Relaxed surfaces of Bi2MoO6 (Cmce)

Miller indices refer to the conventional cell with roughly a = 5.4 Å, b = 16.9 Å, c = 5.5 Å. A slab's termination, or an adsorbate's site, needn't be the most stable one. Unless it was free, the lattice is the bulk crystal's, which may come from another functional.

A (110) slab (12 Bi, 6 Mo and 36 O atoms), relaxed in r2SCAN+rVV10 with the first 24 atoms held:
54
Lattice="5.3862 0 0 0 8.6433 0 0 0 30.0564" pbc="T T F"
O 2.299 2.57 11.773
Bi 0.109 3.519 12.083
O 1.347 0.127 12.386
O 4.04 0.704 12.574
Bi 2.802 5.955 12.878
O 4.992 6.905 13.187
Mo 0 0 13.754
O 1.347 4.334 13.758
O 4.04 4.309 13.75
O 0.394 1.739 14.321
Bi 2.584 2.688 14.631
O 1.347 7.939 14.934
O 4.04 8.516 15.122
Bi 5.277 5.124 15.426
O 3.087 6.074 15.735
O 1.347 3.503 16.306
O 4.04 3.478 16.298
Mo 2.693 7.812 16.302
O 2.299 0.907 16.869
Bi 0.109 1.857 17.179
O 1.347 7.108 17.482
O 4.04 7.685 17.67
Bi 2.802 4.293 17.974
O 4.992 5.243 18.283
O 4.903 0.967 7.446
O 1.829 2.499 7.689
Bi 2.861 7.838 8.406
Mo 0.424 1.964 8.538
O 4.181 6.197 8.66
O 1.504 6.252 8.7
O 5.136 3.509 9.212
Bi 2.903 4.545 9.384
O 1.195 0.873 9.825
O 3.861 1.341 9.909
Bi 0.154 6.756 10.373
O 2.87 7.692 10.585
Mo 2.793 0.916 11.229
O 1.344 5.112 11.194
O 4.038 5.149 11.201
Mo 0.1 6.896 18.828
O 1.345 2.663 18.855
O 4.037 2.7 18.863
O 0.177 0.12 19.471
Bi 2.847 1.057 19.683
O 1.168 6.472 20.147
O 3.888 6.94 20.231
Bi 0.21 3.267 20.673
O 2.443 4.303 20.845
O 1.488 1.615 21.396
O 4.197 1.56 21.357
Mo 3.117 5.849 21.518
Bi 0.168 8.618 21.65
O 4.522 5.313 22.368
O 2.21 6.846 22.611

A (110) slab (16 Bi, 8 Mo and 48 O atoms), relaxed in r2SCAN+rVV10 with the first 24 atoms held:
72
Lattice="5.3862 0 0 0 8.6433 0 0 0 35.1525" pbc="T T F"
O 0.394 1.739 14.321
Bi 2.584 2.688 14.631
O 1.347 7.939 14.934
O 4.04 8.516 15.122
Bi 5.277 5.124 15.426
O 3.087 6.074 15.735
O 1.347 3.503 16.306
O 4.04 3.478 16.298
Mo 2.693 7.812 16.302
O 2.299 0.907 16.869
Bi 0.109 1.857 17.179
O 1.347 7.108 17.482
O 4.04 7.685 17.67
Bi 2.802 4.293 17.974
O 4.992 5.243 18.283
O 4.04 2.647 18.846
O 1.347 2.672 18.854
Mo 0 6.981 18.85
O 0.394 0.076 19.417
Bi 2.584 1.026 19.727
O 1.347 6.277 20.03
O 4.04 6.854 20.218
Bi 5.277 3.462 20.522
O 3.087 4.412 20.831
O 4.842 1.277 7.289
O 1.805 2.695 7.669
Bi 2.816 7.838 8.346
Mo 0.439 2.017 8.487
O 4.156 6.211 8.701
O 1.465 6.276 8.65
O 5.144 3.456 9.372
Bi 2.857 4.555 9.4
O 1.299 0.689 9.505
O 4.054 1.138 9.882
Bi 0.149 6.798 10.343
O 2.777 7.66 10.616
Mo 2.864 0.867 11.132
O 1.331 5.145 11.145
O 4.023 5.16 11.22
O 2.195 2.54 11.334
Bi 0.096 3.55 11.991
O 1.172 0.197 12.307
O 3.883 0.749 12.599
Bi 2.835 5.956 12.884
O 4.928 6.93 13.211
O 1.371 4.296 13.703
Mo 0.117 8.633 13.745
O 4.045 4.316 13.755
O 1.351 1.835 21.398
O 4.064 1.855 21.449
Mo 2.81 6.161 21.408
O 2.235 7.864 21.941
Bi 0.142 0.195 22.269
O 1.19 5.402 22.553
O 3.865 5.953 22.845
Bi 2.789 2.6 23.161
O 4.888 3.61 23.818
O 1.33 0.99 23.933
O 4.024 1.005 24.007
Mo 0.171 5.284 24.021
O 0.083 7.134 24.536
Bi 2.842 7.995 24.81
O 1.361 5.012 25.271
O 3.992 5.461 25.647
Bi 0.164 1.596 25.752
O 2.451 2.694 25.781
O 4.158 8.517 26.502
O 1.462 8.583 26.452
Mo 3.132 4.133 26.665
Bi 0.122 6.955 26.807
O 4.498 3.455 27.483
O 2.149 4.873 27.863

A (130) slab (20 Bi, 10 Mo and 60 O atoms), relaxed in r2SCAN+rVV10 with the first 36 atoms held:
90
Lattice="5.3862 0 0 0 11.4966 0 0 0 34.3786" pbc="T T F"
O 4.04 8.902 13.57
O 2.299 10.929 13.679
O 1.347 2.009 14.325
O 4.04 1.99 14.307
Bi 5.277 3.853 14.254
Mo 0 7.748 14.316
Bi 0.109 0.146 14.377
O 3.087 4.566 14.953
O 1.347 6.594 15.061
O 4.04 7.028 15.486
O 0.394 9.055 15.595
O 1.347 0.135 16.241
O 4.04 0.116 16.222
Bi 2.802 1.978 16.17
Mo 2.693 5.873 16.231
Bi 2.584 9.769 16.293
O 4.992 2.692 16.868
O 1.347 4.719 16.977
O 4.04 5.153 17.402
O 2.299 7.18 17.51
Bi 5.277 0.104 18.086
Mo 0 3.999 18.147
O 4.04 9.738 18.138
Bi 0.109 7.894 18.209
O 1.347 9.757 18.156
O 3.087 0.818 18.784
O 1.347 2.845 18.893
O 4.04 3.279 19.317
O 0.394 5.306 19.426
Bi 2.802 9.726 20.001
Mo 2.693 2.125 20.063
Bi 2.584 6.02 20.124
O 1.347 7.882 20.072
O 4.04 7.863 20.054
O 4.992 10.44 20.7
O 1.347 0.97 20.808
O 2.295 1.757 7.167
O 4.25 3.507 8.066
Mo 3.207 2.175 8.536
O 4.136 7.554 8.535
Bi 2.739 5.871 8.647
O 1.513 7.67 8.611
Bi 2.981 9.343 8.791
O 4.378 0.901 9.144
O 1.725 0.334 9.467
O 5.051 9.888 9.451
O 2.269 2.987 9.886
O 1.293 5.666 10.329
Bi 0.128 7.645 10.265
O 3.965 5.718 10.441
Mo 0.293 11.463 10.362
Bi 0.134 3.799 10.56
O 2.785 8.597 10.859
O 0.166 1.418 11.515
O 1.058 10.373 11.598
O 3.806 10.882 11.587
Bi 2.845 5.716 12.333
O 4.01 3.835 12.402
O 1.347 3.86 12.409
Mo 2.802 9.72 12.429
Bi 2.624 2.038 12.474
O 4.893 6.358 13.113
O 1.323 8.364 13.18
O 4.016 1.508 21.199
O 2.2 3.515 21.266
Mo 0.109 0.152 21.95
Bi 5.317 7.835 21.905
Bi 0.152 4.156 22.046
O 1.317 6.038 21.977
O 4.04 6.013 21.97
O 1.113 10.487 22.791
O 3.751 10.996 22.781
O 2.859 8.455 22.863
O 0.092 1.276 23.52
Bi 2.827 6.073 23.819
O 1.272 4.154 23.938
O 3.987 4.206 24.049
Mo 2.986 9.906 24.017
Bi 2.821 2.227 24.114
O 4.962 6.885 24.492
O 4.418 9.539 24.911
O 2.358 11.481 24.928
O 1.685 8.971 25.235
Bi 0.288 0.529 25.588
Bi 0.046 4.001 25.731
O 4.206 2.203 25.767
O 1.443 2.318 25.843
Mo 0.514 7.697 25.843
O 1.557 6.365 26.312
O 4.988 8.115 27.212

A (110) slab (16 Bi, 8 Mo and 48 O atoms), relaxed in r2SCAN+rVV10 with the first 24 atoms held:
72
Lattice="5.3862 0 0 0 8.6433 0 0 0 34.776" pbc="T T F"
O 0.394 1.739 14.133
Bi 2.584 2.688 14.443
O 1.347 7.939 14.746
O 4.04 8.516 14.934
Bi 5.277 5.124 15.237
O 3.087 6.074 15.547
O 1.347 3.503 16.118
O 4.04 3.478 16.11
Mo 2.693 7.812 16.114
O 2.299 0.907 16.681
Bi 0.109 1.857 16.991
O 1.347 7.108 17.294
O 4.04 7.685 17.482
Bi 2.802 4.293 17.785
O 4.992 5.243 18.095
O 4.04 2.647 18.658
O 1.347 2.672 18.666
Mo 0 6.981 18.662
O 0.394 0.076 19.229
Bi 2.584 1.026 19.539
O 1.347 6.277 19.842
O 4.04 6.854 20.03
Bi 5.277 3.462 20.333
O 3.087 4.412 20.643
O 3.622 1.49 7.321
O 0.459 3.095 7.685
Bi 2.501 7.824 7.787
O 0.454 0.122 8.264
Mo 4.996 1.763 8.357
O 3.88 6.188 8.499
O 1.28 6.244 8.57
Bi 2.532 4.593 9.225
O 3.097 8.464 9.753
O 4.127 2.308 9.893
O 1.319 1.929 9.955
Bi 5.194 6.868 10.058
Mo 2.528 1.195 10.982
O 1.227 5.139 10.967
O 3.899 5.15 10.961
Bi 5.193 3.549 11.896
O 2.818 2.668 12
O 1.543 0.216 12.094
O 4.252 0.518 12.179
Bi 2.543 5.913 12.73
O 5.309 6.886 13.004
O 1.35 4.348 13.59
O 4.029 4.416 13.566
Mo 5.267 8.641 13.558
O 1.336 1.734 21.21
O 4.043 1.802 21.186
Mo 2.574 6.153 21.218
O 2.616 7.907 21.772
Bi 5.236 0.237 22.046
O 1.559 5.633 22.597
O 4.236 5.934 22.682
O 0.125 3.482 22.776
Bi 2.5 2.602 22.88
O 1.205 1 23.815
O 3.92 1.011 23.809
Mo 5.221 4.955 23.794
Bi 2.501 7.926 24.718
O 4.013 4.221 24.821
O 1.434 3.842 24.883
O 0.404 6.33 25.023
Bi 5.225 1.557 25.551
O 3.973 8.55 26.206
O 1.187 8.606 26.277
Mo 2.303 4.387 26.419
O 3.148 6.028 26.512
Bi 5.194 6.969 26.989
O 3.152 3.055 27.091
O 0.929 4.661 27.455

A (131) slab (24 Bi, 12 Mo and 72 O atoms), relaxed in r2SCAN+rVV10 with the first 36 atoms held:
108
Lattice="7.5989 0 0 -1.9272 10.0002 0 0 0 32.9662" pbc="T T F"
O -0.009 1.332 13.534
O 5.392 8.656 13.651
O 1.881 5.531 14.134
O 5.681 5.552 14.149
O 2.152 8.339 14.108
O -0.027 9.751 14.749
Bi 3.704 6.638 14.809
Mo 0 0 14.922
Mo 3.799 0 14.922
Bi 5.613 3.45 14.909
Bi 0.059 6.551 14.935
Bi 1.968 3.362 15.035
O 5.699 0.249 15.095
O 3.52 1.661 15.736
O -0.009 4.448 15.695
O 3.79 4.47 15.71
O 0.279 1.344 16.193
O 5.681 8.668 16.31
O 1.881 9.167 16.656
O 1.611 6.491 16.774
O 5.969 6.174 17.23
O 1.9 3.387 17.271
O 5.699 3.365 17.256
Bi -0.077 4.473 17.931
O 3.79 7.586 17.871
Bi 1.832 1.284 18.031
Mo 1.891 7.835 18.044
Mo 5.69 7.835 18.044
Bi 3.877 4.385 18.057
Bi 5.785 1.197 18.157
O -0.009 8.084 18.217
O 0.009 2.304 18.832
O 3.809 2.283 18.817
O 5.411 9.496 18.858
O 2.17 9.179 19.315
O 1.9 6.503 19.432
O 0.105 5.679 7.121
O -0.348 2.975 7.739
O 4.406 3.174 7.697
O 3.88 0.164 7.787
O 5.524 9.95 7.799
Mo -0.111 4.58 8.426
Bi 2.052 0.982 8.493
O 2.002 4.011 8.451
O 3.623 6.195 8.54
Bi 5.748 1 8.584
Bi 5.562 7.935 8.648
Mo 3.718 4.358 8.759
Bi 1.804 7.665 8.751
O 5.826 4.958 9.058
O 3.738 8.86 9.445
O -0.06 8.963 9.391
O 0.683 5.948 9.715
O 0.157 3.328 10.304
O 3.188 1.238 10.401
O 3.8 3.875 10.505
O 5.674 7.772 10.892
O 0.255 0.655 10.996
O 1.904 7.808 10.99
O 5.622 1.921 11.346
Bi 1.752 5.688 11.738
Bi -0.175 8.855 11.65
Mo 3.94 2.163 11.822
Mo 0.209 2.34 11.764
Bi 3.865 8.74 11.809
Bi 5.725 5.434 11.941
O 1.914 2.627 12.221
O 3.791 6.643 12.527
O -0.05 6.662 12.542
O -0.579 3.718 12.803
O 4.151 3.574 12.976
O 3.836 0.837 13.094
O 5.653 6.998 19.873
O 5.339 4.26 19.99
O 2.47 4.116 20.164
O 1.94 1.173 20.425
O 5.699 1.192 20.439
O -0.023 5.208 20.745
Bi 3.765 2.401 21.025
Mo 5.55 5.671 21.145
Bi 0.139 2.147 21.228
Mo 1.682 5.495 21.202
Bi 3.697 9.095 21.157
Bi 0.138 8.98 21.316
O 3.867 5.914 21.62
O 7.585 0.027 21.976
O 1.636 7.18 21.971
O 3.815 0.063 22.074
O 5.689 3.96 22.462
O 6.301 6.597 22.565
O 1.734 4.507 22.663
O 1.208 1.887 23.251
O 3.825 8.975 23.521
O 0.023 8.872 23.575
O 3.664 2.876 23.908
Bi 0.086 0.17 24.215
Mo 5.771 3.477 24.207
Bi 2 9.9 24.319
O 5.867 1.64 24.427
Bi 3.742 6.835 24.383
Mo 2.001 3.255 24.54
O -0.112 3.824 24.516
Bi -0.161 6.853 24.473
O 2.238 4.86 25.227
O 5.61 7.671 25.179
O 2.038 7.886 25.167
O 5.084 4.661 25.27
O 1.785 2.156 25.846

A (111) slab (12 Bi, 6 Mo and 36 O atoms), relaxed in r2SCAN+rVV10 with the first 20 atoms held:
54
Lattice="7.5989 0 0 1.8906 8.434 0 0 0 25.5486" pbc="T T F"
O 3.79 0.132 10.855
O 7.59 0.724 10.992
Bi 5.613 3.2 11.485
Bi 1.968 3.165 11.635
O 7.59 4.418 11.846
O 3.79 4.444 11.852
O 1.611 6.715 12.092
O 5.969 6.59 12.633
O 3.79 8.138 12.706
Mo 0 0 12.774
Mo 3.799 0 12.774
O 5.699 0.296 12.843
O 3.52 1.844 12.915
O 7.878 1.719 13.457
O 1.9 4.016 13.703
O 5.699 3.99 13.697
Bi 7.522 5.269 13.914
Bi 3.877 5.234 14.063
O 1.9 7.71 14.557
O 5.699 8.302 14.694
O 4.04 1.472 7.346
Bi 5.397 3.715 7.98
Bi 1.65 3.872 7.957
O 3.621 5.009 8.107
O 7.55 5.068 8.135
O 7.318 2.254 8.313
O 5.194 7.498 8.548
O 2.454 7.666 8.512
Mo 3.62 0.767 8.895
O 5.739 0.18 9.043
Mo 7.421 0.661 9.167
O 1.963 1.481 9.184
O 4.5 2.549 9.584
O 1.82 4.705 9.924
O 5.674 4.835 9.933
Bi 3.77 6.089 9.977
Bi 7.551 6.006 10.225
Bi 1.938 2.428 15.323
Bi 5.719 2.345 15.572
O 3.816 3.599 15.615
O 7.669 3.729 15.625
O 4.989 5.885 15.965
O 7.527 6.953 16.364
Mo 2.068 7.773 16.381
O 3.751 8.254 16.506
Mo 5.869 7.667 16.654
O 7.036 0.768 17.036
O 4.295 0.936 17
O 2.172 6.18 17.235
O 1.939 3.366 17.414
O 5.869 3.425 17.442
Bi 7.839 4.562 17.591
Bi 4.092 4.719 17.569
O 5.45 6.962 18.203

A (101) slab (24 Bi, 12 Mo and 72 O atoms), relaxed in r2SCAN+rVV10 with the first 36 atoms held:
108
Lattice="7.5989 0 0 0 16.4346 0 0 0 24.6346" pbc="T T F"
O 3.52 1.829 11.089
O 7.32 14.606 11.089
Bi 7.522 5.39 11.291
Bi 3.722 11.045 11.291
Mo 0 0 11.367
Mo 3.799 0 11.367
O 5.699 0.304 11.367
O 1.9 4.122 11.367
O 5.699 4.095 11.367
Bi 3.877 5.39 11.444
O 1.9 7.914 11.367
O 5.699 8.521 11.367
Bi 0.077 11.045 11.444
O 1.9 12.339 11.367
O 5.699 12.313 11.367
O 1.9 16.131 11.367
O 0.279 1.829 11.646
O 4.079 14.606 11.646
O 5.429 6.389 12.989
O 1.629 10.046 12.989
Bi 1.832 2.827 13.19
Bi 5.631 13.607 13.19
O 3.809 0.304 13.267
Bi 5.785 2.827 13.344
O 0.009 4.122 13.267
O 3.809 4.095 13.267
O 0.009 7.914 13.267
Mo 1.909 8.217 13.267
Mo 5.708 8.217 13.267
O 3.809 8.521 13.267
O 0.009 12.339 13.267
O 3.809 12.313 13.267
Bi 1.986 13.607 13.344
O 0.009 16.131 13.267
O 2.188 6.389 13.545
O 5.988 10.046 13.545
O 0.355 0.684 6.322
O 4.155 15.751 6.322
O 1.807 8.206 7.547
O 5.606 8.229 7.547
O 5.581 4.179 7.572
O 1.91 4.346 7.577
O 5.71 12.088 7.577
O 1.781 12.256 7.572
Mo 3.601 0.075 7.738
Bi 3.804 5.385 7.675
Bi 0.005 11.049 7.675
Mo 7.4 16.36 7.738
O 3.418 1.857 7.793
Bi 0.062 5.468 7.78
Bi 3.861 10.967 7.78
O 7.218 14.578 7.793
O 5.746 0.596 7.892
O 1.947 15.838 7.892
Bi 5.578 2.862 9.33
Mo 2.007 8.158 9.276
Mo 5.806 8.276 9.276
Bi 1.778 13.572 9.33
O 7.506 4.057 9.403
O 1.142 6.433 9.394
O 3.694 7.51 9.355
O 7.494 8.925 9.355
O 4.941 10.001 9.394
O 3.706 12.378 9.403
O 0.228 0.591 9.454
Bi 1.931 2.815 9.514
O 3.762 4.221 9.458
O 7.561 12.213 9.458
Bi 5.73 13.62 9.514
O 4.027 15.844 9.454
O 6.031 6.464 9.576
O 2.231 9.971 9.576
O 7.276 1.754 15.059
Bi 3.777 5.403 15.121
Bi 7.577 11.032 15.121
O 3.477 14.681 15.059
O 4.567 1.784 15.24
O 1.946 3.996 15.177
O 5.801 4.161 15.232
O 5.481 7.627 15.181
O 1.681 8.808 15.181
O 2.002 12.274 15.232
O 5.746 12.438 15.177
O 0.767 14.651 15.24
O 2.014 0.707 15.28
Bi 0.131 5.355 15.304
Bi 3.93 11.08 15.304
O 5.813 15.727 15.28
Mo 3.702 0.059 15.359
Mo 7.501 16.376 15.359
O 7.561 7.621 16.743
O 3.761 8.814 16.743
O 2.29 6.36 16.841
O 6.09 10.074 16.841
Bi 5.647 2.749 16.855
Mo 2.107 8.142 16.897
Mo 5.907 8.292 16.897
Bi 1.847 13.685 16.855
Bi 1.904 2.832 16.96
Bi 5.704 13.603 16.96
O 3.901 0.012 17.088
O 3.798 3.871 17.058
O 0.128 4.038 17.062
O 3.927 12.396 17.062
O 7.598 12.564 17.058
O 0.102 16.423 17.088
O 5.353 7.533 18.313
O 1.554 8.901 18.313

A (101) slab (36 Bi, 18 Mo and 108 O atoms), relaxed in r2SCAN+rVV10 with the first 54 atoms held:
162
Lattice="7.5989 0 0 0 16.4346 0 0 0 30.3337" pbc="T T F"
O 5.429 6.389 12.989
O 1.629 10.046 12.989
Bi 1.832 2.827 13.19
Bi 5.631 13.607 13.19
O 3.809 0.304 13.267
Bi 5.785 2.827 13.344
O 0.009 4.122 13.267
O 3.809 4.095 13.267
O 0.009 7.914 13.267
Mo 1.909 8.217 13.267
Mo 5.708 8.217 13.267
O 3.809 8.521 13.267
O 0.009 12.339 13.267
O 3.809 12.313 13.267
Bi 1.986 13.607 13.344
O 0.009 16.131 13.267
O 2.188 6.389 13.545
O 5.988 10.046 13.545
O 7.338 1.829 14.889
O 3.538 14.606 14.889
Bi 3.741 5.39 15.09
Bi 7.54 11.045 15.09
Mo 0.018 0 15.167
Mo 3.818 0 15.167
O 1.918 0.304 15.167
O 1.918 4.095 15.167
O 5.717 4.122 15.167
Bi 0.095 5.39 15.244
O 5.717 7.914 15.167
O 1.918 8.521 15.167
Bi 3.895 11.045 15.244
O 1.918 12.313 15.167
O 5.717 12.339 15.167
O 5.717 16.131 15.167
O 4.097 1.829 15.445
O 0.298 14.606 15.445
O 1.648 6.389 16.789
O 5.447 10.046 16.789
Bi 5.65 2.827 16.99
Bi 1.85 13.607 16.99
O 0.027 0.304 17.067
Bi 2.004 2.827 17.143
O 0.027 4.095 17.067
O 3.827 4.122 17.067
O 3.827 7.914 17.067
Mo 1.927 8.217 17.067
Mo 5.727 8.217 17.067
O 0.027 8.521 17.067
O 0.027 12.313 17.067
O 3.827 12.339 17.067
Bi 5.804 13.607 17.143
O 3.827 16.131 17.067
O 6.006 6.389 17.345
O 2.207 10.046 17.345
O 0.081 0.674 6.423
O 3.881 15.761 6.423
O 5.625 4.323 7.591
O 1.92 4.404 7.571
O 1.848 8.19 7.57
O 5.648 8.245 7.57
O 5.72 12.03 7.571
O 1.826 12.111 7.591
Bi 3.816 5.487 7.691
Bi 0.016 10.947 7.691
O 3.711 1.919 7.81
Bi 0.042 5.543 7.817
Bi 3.841 10.892 7.817
O 7.511 14.516 7.81
Mo 3.673 0.131 7.895
Mo 7.472 16.303 7.895
O 5.692 0.133 8.175
O 1.893 16.302 8.175
Bi 5.567 2.952 9.348
Mo 2.054 8.145 9.303
Mo 5.853 8.289 9.303
Bi 1.768 13.483 9.348
Bi 1.951 2.932 9.409
O 7.547 4.124 9.43
O 3.744 7.484 9.373
O 7.543 8.951 9.373
O 3.747 12.311 9.43
Bi 5.751 13.503 9.409
O 3.765 4.317 9.461
O 1.18 6.463 9.467
O 4.98 9.972 9.467
O 7.565 12.117 9.461
O 0.08 0.849 9.573
O 6.102 6.484 9.594
O 2.303 9.951 9.594
O 3.879 15.585 9.573
O 3.604 1.637 10.747
O 7.403 14.798 10.747
O 5.66 4.117 11.315
O 1.86 12.317 11.315
Mo 7.408 0.118 11.384
O 5.665 0.298 11.449
O 1.896 4.12 11.36
Bi 7.534 5.44 11.355
O 1.94 7.972 11.41
O 5.739 8.462 11.41
Bi 3.734 10.995 11.355
O 5.695 12.314 11.36
O 1.866 16.137 11.449
Mo 3.609 16.316 11.384
Bi 3.843 5.491 11.571
Bi 0.043 10.944 11.571
O 0.246 1.874 11.807
O 4.045 14.56 11.807
O 3.591 1.874 18.527
O 7.39 14.56 18.527
Bi 7.592 5.491 18.763
Bi 3.793 10.944 18.763
Mo 4.027 0.118 18.95
O 5.77 0.298 18.885
O 1.896 7.972 18.924
O 5.696 8.462 18.924
O 1.97 16.137 18.885
Mo 0.227 16.316 18.95
O 1.94 4.12 18.974
O 5.775 4.117 19.018
Bi 3.901 5.44 18.978
Bi 0.102 10.995 18.978
O 1.976 12.317 19.018
O 5.74 12.314 18.974
O 0.232 1.637 19.587
O 4.032 14.798 19.587
O 5.333 6.484 20.739
O 1.533 9.951 20.739
O 3.756 0.849 20.761
O 7.556 15.585 20.761
Bi 1.885 2.932 20.925
O 3.888 4.124 20.903
O 0.071 4.317 20.873
O 2.656 6.463 20.867
O 6.455 9.972 20.867
O 3.87 12.117 20.873
O 0.089 12.311 20.903
Bi 5.684 13.503 20.925
Bi 5.868 2.952 20.986
O 0.092 7.484 20.96
Mo 1.782 8.145 21.031
Mo 5.582 8.289 21.031
O 3.892 8.951 20.96
Bi 2.068 13.483 20.986
O 5.743 0.133 22.159
O 1.943 16.302 22.159
Mo 0.163 0.131 22.438
Mo 3.963 16.303 22.438
O 0.125 1.919 22.523
Bi 3.794 5.543 22.517
Bi 7.594 10.892 22.517
O 3.924 14.516 22.523
Bi 0.02 5.487 22.643
Bi 3.82 10.947 22.643
O 5.81 4.323 22.742
O 2.01 12.111 22.742
O 1.916 4.404 22.763
O 1.988 8.19 22.763
O 5.787 8.245 22.763
O 5.715 12.03 22.763
O 3.755 0.674 23.911
O 7.554 15.761 23.911

A (111) slab (20 Bi, 10 Mo and 60 O atoms), relaxed in r2SCAN+rVV10 with the first 34 atoms held:
90
Lattice="7.5989 0 0 1.8906 8.434 0 0 0 32.9521" pbc="T T F"
O 5.699 0.296 12.843
O 3.52 1.844 12.915
O 7.878 1.719 13.457
O 1.9 4.016 13.703
O 5.699 3.99 13.697
Bi 7.522 5.269 13.914
Bi 3.877 5.234 14.063
O 1.9 7.71 14.557
O 5.699 8.302 14.694
Bi 1.832 2.344 15.187
Bi 5.785 2.309 15.337
O 3.809 3.562 15.548
O 7.608 3.588 15.554
O 5.429 5.859 15.793
O 2.188 5.734 16.335
O 7.608 7.283 16.408
Mo 1.909 7.578 16.476
Mo 5.708 7.578 16.476
O 3.809 7.874 16.544
O 7.338 0.988 16.617
O 4.097 0.863 17.159
O 1.918 3.134 17.399
O 5.717 3.16 17.404
Bi 3.741 4.413 17.615
Bi 7.694 4.379 17.765
O 5.717 6.855 18.259
O 1.918 7.446 18.395
Bi 5.65 1.488 18.889
Bi 2.004 1.454 19.039
O 7.626 2.707 19.249
O 3.827 2.732 19.255
O 1.648 5.003 19.495
O 6.006 4.878 20.037
O 3.827 6.427 20.109
O 3.984 1.314 7.155
Bi 1.72 3.715 7.935
Bi 5.524 3.7 7.94
O 7.395 2.117 8.132
O 3.663 4.901 8.093
O 7.544 4.916 8.078
O 5.279 7.454 8.667
O 2.542 7.612 8.676
Mo 3.712 0.762 8.765
O 5.774 0.062 8.971
O 2.083 1.518 9.146
Mo 7.426 0.638 9.165
O 4.666 2.381 9.474
O 1.797 4.591 9.883
O 5.691 4.684 9.922
Bi 3.747 5.963 9.961
Bi 7.535 5.871 10.111
O 3.897 0.191 10.901
O 7.562 1.003 10.928
Bi 5.471 3.056 11.608
Bi 1.868 3.047 11.744
O 3.746 4.356 11.784
O 7.574 4.403 11.845
O 1.69 6.888 11.869
O 3.741 8.165 12.648
Mo 5.503 8.372 12.633
O 5.954 6.575 12.685
Mo 9.314 8.408 12.85
Mo 2.102 6.749 20.102
O 3.573 0.147 20.267
Mo 5.913 6.785 20.32
O 7.675 6.992 20.304
O 1.952 2.32 21.108
O 2.128 8.269 21.084
O 5.78 2.366 21.168
Bi 7.658 3.675 21.208
Bi 4.055 3.667 21.344
O 1.964 5.72 22.024
O 5.629 6.532 22.051
Bi 1.991 0.852 22.841
Bi 5.779 0.759 22.991
O 3.835 2.039 23.03
O 7.729 2.132 23.069
O 4.86 4.342 23.478
O 7.443 5.205 23.806
Mo 2.1 6.085 23.788
O 3.752 6.66 23.981
Mo 5.814 5.96 24.187
O 8.875 7.545 24.276
O 6.137 7.703 24.285
O 2.131 4.605 24.82
O 1.982 1.806 24.875
O 5.863 1.822 24.859
Bi 4.002 3.023 25.012
Bi 7.806 3.007 25.017
O 5.542 5.409 25.797
